Relaxed structures from a DFT study of the aqueous equilibrium [Sr(H2O)9]²⁺ + H3SiO4⁻ ⇌ [Sr(H3SiO4)(H2O)6]⁺ + 3 H2O; ligand, in any protonation state: silicate

They can include metastable forms and fragments. Learned potentials proposed many of the starting structures.

A dissolved species (17 H, 11 O, 1 Si and 1 Sr atoms, charge +1, singlet), relaxed in B3LYP-D4 in a continuum of water:
30
pbc="F F F"
Sr -0.557 -0.186 0.654
O 1.497 0.915 -0.269
Si 2.246 0.94 -1.654
O 1.412 -0.136 -2.646
O 2.347 2.398 -2.429
O 3.846 0.52 -1.653
O -1.903 -0.129 2.923
O -1.938 2.024 0.513
O 0.76 -1.769 2.248
O -2.574 -1.808 0.387
O -1.265 0.255 -1.882
O 0.57 -2.115 -0.816
O 0.954 1.526 2.201
H 1.731 -0.265 -3.552
H 1.526 2.901 -2.525
H 4.083 -0.296 -1.19
H -1.581 0.421 3.655
H -2.865 -0.012 2.932
H -2.433 2.274 -0.282
H -2.407 2.441 1.251
H 1.068 -2.646 1.97
H 0.607 -1.843 3.202
H -3.001 -2.241 1.142
H -2.681 -2.428 -0.352
H -0.447 0.091 -2.399
H -1.949 -0.284 -2.306
H 0.895 -1.65 -1.615
H 0.036 -2.851 -1.148
H 0.639 2.431 2.338
H 1.385 1.523 1.303

A dissolved species (15 H, 10 O, 1 Si and 1 Sr atoms, charge +1, singlet), relaxed in B3LYP-D4 in a continuum of water:
27
pbc="F F F"
Sr 0.08 0.139 0.879
O 0.176 -1.719 -0.674
Si 0.009 -1.657 -2.239
O 1.266 -0.728 -2.86
O -1.406 -0.965 -2.767
O 0.052 -3.154 -2.943
O 2.498 0.036 1.803
O 1.618 1.229 -0.951
O 0.039 2.413 2.134
O 0.099 -1.426 2.951
O -1.551 1.238 -0.936
O -2.362 -0.115 1.694
H -0.644 -1.996 3.204
H 3.245 0.515 1.411
H 1.215 -0.467 -3.792
H -2.461 1.46 -0.682
H -2.644 -0.425 2.568
H 1.588 0.639 -1.741
H -1.629 -0.157 -2.261
H -0.711 3.025 2.195
H -0.046 -3.21 -3.905
H 0.893 -1.898 3.247
H -3.147 0.301 1.304
H 2.769 -0.163 2.712
H 1.462 2.122 -1.29
H 0.82 2.945 2.354
H -1.228 2.018 -1.414

A dissolved species (13 H, 9 O, 1 Si and 1 Sr atoms, charge +1, singlet), relaxed in B3LYP-D4 in a continuum of water:
24
pbc="F F F"
Sr 0.42 0.014 -0.542
O 0.457 -0.409 1.935
Si -1.082 -0.519 2.253
O -1.757 -0.898 0.768
O -1.55 -1.58 3.428
O -1.863 0.898 2.641
O -0.923 2.128 0.209
O -1.199 -0.77 -2.389
O 2.777 0.929 -0.057
O 1.59 -2.206 -1.082
O 1.039 1.465 -2.585
H -1.32 2.023 1.098
H 0.444 1.661 -3.325
H 3.476 1.074 -0.713
H -1.907 -1.413 -2.227
H 2.281 -2.611 -0.536
H -1.706 1.281 3.517
H -1.059 -2.412 3.493
H -2.714 -0.842 0.634
H -0.982 -0.862 -3.329
H 1.2 -2.938 -1.585
H -0.549 3.022 0.193
H 1.686 2.188 -2.581
H 3.241 0.779 0.781

A dissolved species (17 H, 11 O, 1 Si and 1 Sr atoms, charge +1, singlet), relaxed in B3LYP-D4 in a continuum of water:
30
pbc="F F F"
Sr 0.567 0.511 0.002
O -1.163 -0.995 1.36
Si -2.029 -2.076 0.4
O -0.978 -2.634 -0.642
O -3.309 -1.229 -0.213
O -2.794 -3.193 1.346
O 2.404 0.76 1.804
O 1.445 -1.99 0.252
O -0.081 -0.738 -2.25
O 0.918 2.951 -0.801
O 2.785 0.573 -1.405
O -1.908 1.16 -0.87
O -0.5 2.044 1.838
H -1.65 -0.539 2.063
H -3.034 -0.347 -0.543
H -2.267 -3.946 1.65
H 2.488 1.526 2.392
H 3.297 0.388 1.742
H 0.603 -2.412 -0.087
H 2.143 -2.275 -0.355
H -0.46 -1.548 -1.794
H 0.641 -1.067 -2.805
H 1.528 3.169 -1.522
H 0.214 3.616 -0.852
H 2.817 0.094 -2.248
H 3.633 0.375 -0.977
H -2.316 1.922 -0.429
H -1.979 1.352 -1.818
H -0.091 2.871 2.136
H -0.924 1.676 2.628

A dissolved species (15 H, 10 O, 1 Si and 1 Sr atoms, charge +1, singlet), relaxed in B3LYP-D4 in a continuum of water:
27
pbc="F F F"
Sr -0.951 0.353 -0.308
O 1.523 0.057 -0.625
Si 2.567 -0.644 0.324
O 4.167 -0.558 -0.086
O 2.505 0.061 1.83
O 2.138 -2.252 0.448
O -2.618 2.288 -0.664
O -0.138 0.84 2.097
O -1.401 -0.202 -2.771
O -3.187 -0.447 0.696
O -0.603 -2.181 0.123
O 0.602 2.488 -0.83
H -3.583 2.228 -0.743
H -3.351 -1.304 1.118
H -1.995 0.275 -3.37
H 0.646 2.898 -1.706
H -1.116 -2.716 0.747
H 4.442 -0.985 -0.91
H 3.081 -0.272 2.535
H 0.81 0.594 2.205
H -0.588 0.504 2.886
H 0.342 -2.397 0.295
H -3.955 0.1 0.919
H 1.243 1.725 -0.848
H -0.857 -0.766 -3.342
H -2.385 3.154 -1.032
H 2.661 -2.841 1.012

A dissolved species (19 H, 12 O, 1 Si and 1 Sr atoms, charge +1, singlet), relaxed in B3LYP-D4 in a continuum of water:
33
pbc="F F F"
Sr -0.303 -0.153 -0.615
O 0.785 -0.66 1.727
Si 1.76 0.073 2.87
O 2.1 -0.787 4.128
O 1.019 1.545 3.209
O 3.003 0.547 1.856
O -1.2 -2.367 0.702
O 1.263 -2.234 -1.08
O -1.406 1.892 -1.878
O -2.562 0.347 0.773
O 2.071 0.996 -0.691
O -2.017 -1.395 -2.181
O -0.462 2.087 0.97
O 0.593 -0.081 -3.13
H 0.294 -1.458 1.979
H 0.531 1.592 4.045
H 3.652 1.171 2.215
H -1.077 -3.261 0.347
H -2.11 -2.351 1.036
H 1.46 -2.471 -1.999
H 1.144 -3.08 -0.623
H -1.641 1.843 -2.816
H -2.111 2.416 -1.468
H -2.215 1.223 1.035
H -3.41 0.522 0.339
H 2.701 0.667 -1.348
H 2.52 0.881 0.18
H -2.717 -1.937 -1.785
H -2.441 -0.946 -2.928
H 0.042 2.027 1.816
H -0.279 2.968 0.612
H -0.006 -0.345 -3.845
H 1.019 0.728 -3.453

A dissolved species (15 H, 10 O, 1 Si and 1 Sr atoms, charge +1, singlet), relaxed in B3LYP-D4 in a continuum of water:
27
pbc="F F F"
Sr 0.529 0.176 -0.246
O -3.666 0.803 1.625
Si -2.394 -0.183 1.251
O -2.118 -0.168 -0.402
O -3.039 -1.644 1.679
O -0.983 0.205 1.846
O 1.414 -0.797 2.152
O 0.089 -0.338 -2.762
O 2.878 -0.28 -1.262
O 2.017 2.049 0.792
O -0.379 2.481 -1.031
O 0.307 -2.418 -0.197
H -3.521 1.756 1.536
H -2.797 -0.475 -1.019
H -2.474 -2.42 1.55
H 1.986 -0.256 2.715
H 0.484 -0.484 2.33
H 0.725 -0.794 -3.334
H -0.782 -0.645 -3.06
H 3.697 -0.065 -0.789
H 3.086 -1.074 -1.778
H 2.748 1.845 1.395
H 2.295 2.849 0.32
H -1.067 2.56 -1.709
H 0.135 3.301 -1.093
H 0.061 -2.989 -0.94
H 0.769 -2.995 0.43

A dissolved species (17 H, 11 O, 1 Si and 1 Sr atoms, charge +1, singlet), relaxed in B3LYP-D4 in a continuum of water:
30
pbc="F F F"
Sr -0.587 0.364 -0.547
O 1.659 0.68 0.55
Si 2.371 -0.35 1.509
O 1.446 -0.862 2.786
O 2.759 -1.706 0.6
O 3.747 0.268 2.186
O -1.012 -1.374 1.458
O 1.636 1.059 -2.026
O -3.165 -0.006 -0.49
O -1.325 -0.016 -3.037
O 0.626 -1.899 -1.153
O -1.204 1.748 1.611
O -1.176 2.776 -1.326
H 1.934 0.996 -1.074
H 0.542 -1.122 2.509
H 3.076 -2.491 1.073
H 4.208 -0.265 2.851
H -1.778 -1.217 2.033
H -1.059 -2.316 1.228
H 1.76 1.985 -2.279
H -3.617 -0.655 0.071
H -3.775 0.164 -1.224
H -0.662 -0.201 -3.721
H -2.08 -0.581 -3.264
H 1.419 -2.002 -0.577
H 0.159 -2.745 -1.102
H -2.115 1.815 1.939
H -0.67 1.565 2.399
H -1.461 2.988 -2.228
H -1.654 3.398 -0.755

A dissolved species (15 H, 10 O, 1 Si and 1 Sr atoms, charge +1, singlet), relaxed in B3LYP-D4 in a continuum of water:
27
pbc="F F F"
Sr 0.091 -0.188 0.504
O -0.416 1.865 -1.131
Si -0.395 1.096 -2.621
O -0.92 -0.364 -1.991
O -1.627 1.715 -3.535
O 1.019 1.056 -3.305
O 2.174 0.046 -1.105
O 2.228 -1.087 1.692
O -0.661 -1.021 2.867
O 0.689 1.893 1.909
O -2.445 0.334 0.753
O -0.226 -2.711 0.078
H 0.199 2.729 1.864
H -3.039 -0.101 1.384
H -0.004 -3.404 0.719
H 2.722 -0.734 -1.278
H 3.124 -0.826 1.429
H -1.391 2.043 -4.415
H -0.677 -0.506 3.688
H -0.878 -1.147 -2.559
H 1.897 0.394 -2.005
H -3.005 0.585 0.003
H -0.85 -1.934 3.134
H -0.947 -3.081 -0.456
H -0.003 2.738 -1.068
H 1.062 1.866 2.803
H 2.279 -1.254 2.645

A dissolved species (15 H, 10 O, 1 Si and 1 Sr atoms, charge +1, singlet), relaxed in B3LYP-D4 in a continuum of water:
27
pbc="F F F"
Sr -0.94 0.363 -0.307
O 1.531 0.058 -0.634
Si 2.577 -0.639 0.315
O 4.176 -0.553 -0.098
O 2.52 0.072 1.819
O 2.149 -2.247 0.448
O -2.608 2.297 -0.662
O -0.12 0.855 2.096
O -1.39 -0.174 -2.772
O -3.189 -0.45 0.659
O -0.596 -2.167 0.152
O 0.617 2.494 -0.839
H -3.574 2.239 -0.722
H -3.347 -1.298 1.103
H -2.135 0.144 -3.306
H 0.661 2.904 -1.715
H -1.106 -2.685 0.793
H 4.447 -0.974 -0.927
H 3.095 -0.26 2.525
H 0.828 0.607 2.2
H -0.567 0.527 2.89
H 0.349 -2.385 0.319
H -3.96 0.098 0.87
H 1.256 1.73 -0.858
H -0.973 -0.871 -3.302
H -2.376 3.15 -1.06
H 2.674 -2.832 1.013

A dissolved species with 12 outer waters (41 H, 23 O, 1 Si and 1 Sr atoms, charge +1, singlet), relaxed in B3LYP-D4 in a continuum of water:
66
pbc="F F F"
Sr -0.353 0.119 0.538
O 1.574 1.319 -0.471
Si 2.595 1.084 -1.66
O 1.876 -0.062 -2.656
O 2.964 2.4 -2.581
O 4.073 0.528 -1.184
O -1.472 0.606 2.979
O -2.337 1.819 0.133
O 0.485 -1.668 2.326
O -2.247 -1.697 0.553
O -0.853 0.351 -2.101
O 0.88 -1.887 -0.862
O 0.892 2.35 1.714
H 2.337 -0.303 -3.496
H 2.202 2.956 -2.879
H 4.104 0.153 -0.265
H -0.79 0.445 3.671
H -2.199 0.002 3.199
H -2.145 2.41 -0.627
H -2.511 2.399 0.912
H 1.226 -2.229 2.002
H -0.256 -2.27 2.555
H -2.336 -2.155 1.417
H -3.113 -1.295 0.317
H -0.002 0.141 -2.541
H -1.549 -0.234 -2.491
H 1.272 -1.414 -1.632
H 0.176 -2.474 -1.218
H 0.539 3.251 1.721
H 1.299 2.189 0.802
O -1.885 -3.01 2.949
H -1.985 -3.975 2.955
H -2.268 -2.71 3.789
O 2.89 1.164 3.192
H 2.242 1.71 2.69
H 2.314 0.672 3.812
O -1.453 -3.229 -1.536
H -1.807 -2.822 -0.704
H -1.612 -4.181 -1.461
O 2.575 -2.794 0.996
H 2.869 -3.713 0.917
H 2.029 -2.595 0.191
O 4.137 -0.503 1.334
H 3.622 -1.337 1.275
H 3.663 0.059 1.993
O 3.196 -0.685 -4.956
H 2.69 -0.476 -5.757
H 3.395 -1.632 -5.034
O -1.453 2.948 -2.279
H -1.238 1.978 -2.34
H -2.176 3.094 -2.908
O -2.508 3.113 2.539
H -3.378 3.205 2.956
H -2.146 2.26 2.878
O -2.944 -1.235 -2.864
H -2.54 -2.06 -2.523
H -3.491 -0.899 -2.121
O 0.743 -0.117 4.51
H 0.684 -0.587 5.355
H 0.75 -0.816 3.807
O -4.168 -0.116 -0.573
H -3.647 0.685 -0.321
H -5.092 0.08 -0.363
O 0.879 4.003 -3.323
H 0.025 3.655 -2.966
H 0.757 4.028 -4.284

A dissolved species with 12 outer waters (39 H, 22 O, 1 Si and 1 Sr atoms, charge +1, singlet), relaxed in B3LYP-D4 in a continuum of water:
63
pbc="F F F"
Sr -0.202 -0.011 0.23
O -3.404 1.025 3.138
Si -2.689 -0.253 2.375
O -2.759 0.025 0.721
O -3.68 -1.514 2.766
O -1.149 -0.486 2.662
O 1.389 -0.667 2.371
O -0.479 -1.159 -2.144
O 2.086 0.781 -0.798
O 0.27 2.368 1.36
O -0.905 1.803 -1.472
O -0.225 -2.652 0.532
H -3.051 1.896 2.845
H -3.364 0.747 0.413
H -3.405 -2.353 2.324
H 1.791 0.158 2.717
H 0.443 -0.681 2.706
H -0.091 -0.66 -2.879
H -0.092 -2.066 -2.204
H 2.885 0.77 -0.22
H 2.367 0.355 -1.639
H 1.012 2.285 2
H 0.632 2.933 0.639
H -1.766 1.942 -1.927
H -0.406 2.636 -1.518
H 0.105 -3.15 -0.255
H 0.344 -2.926 1.269
O -3.22 -0.91 -2.604
H -3.437 -1.377 -3.425
H -2.258 -1.072 -2.464
O 2.889 -0.529 -3.093
H 2.193 -0.675 -3.753
H 3.633 -0.149 -3.588
O 3.441 -1.953 1.195
H 3.864 -2.589 1.792
H 2.628 -1.638 1.665
O 4.215 0.663 0.948
H 5.124 0.849 0.669
H 4.155 -0.314 1.078
O 1.347 3.43 -0.968
H 2.044 4.096 -1.063
H 1.789 2.549 -1.031
O -2.693 -3.668 1.351
H -3.233 -3.823 0.562
H -1.834 -3.325 1.007
O 0.713 -3.587 -1.824
H 0.628 -4.456 -2.243
H 1.689 -3.397 -1.726
O 3.238 -2.794 -1.456
H 3.211 -1.984 -2.007
H 3.291 -2.482 -0.523
O -3.402 1.804 -2.595
H -3.413 0.818 -2.705
H -3.626 2.181 -3.459
O -4.171 2.234 0.035
H -3.51 2.77 0.521
H -3.927 2.275 -0.915
O 2.572 1.818 2.826
H 2.993 2.161 3.628
H 3.301 1.541 2.222
O -2.283 3.249 1.892
H -1.336 3.001 1.755
H -2.269 4.135 2.284
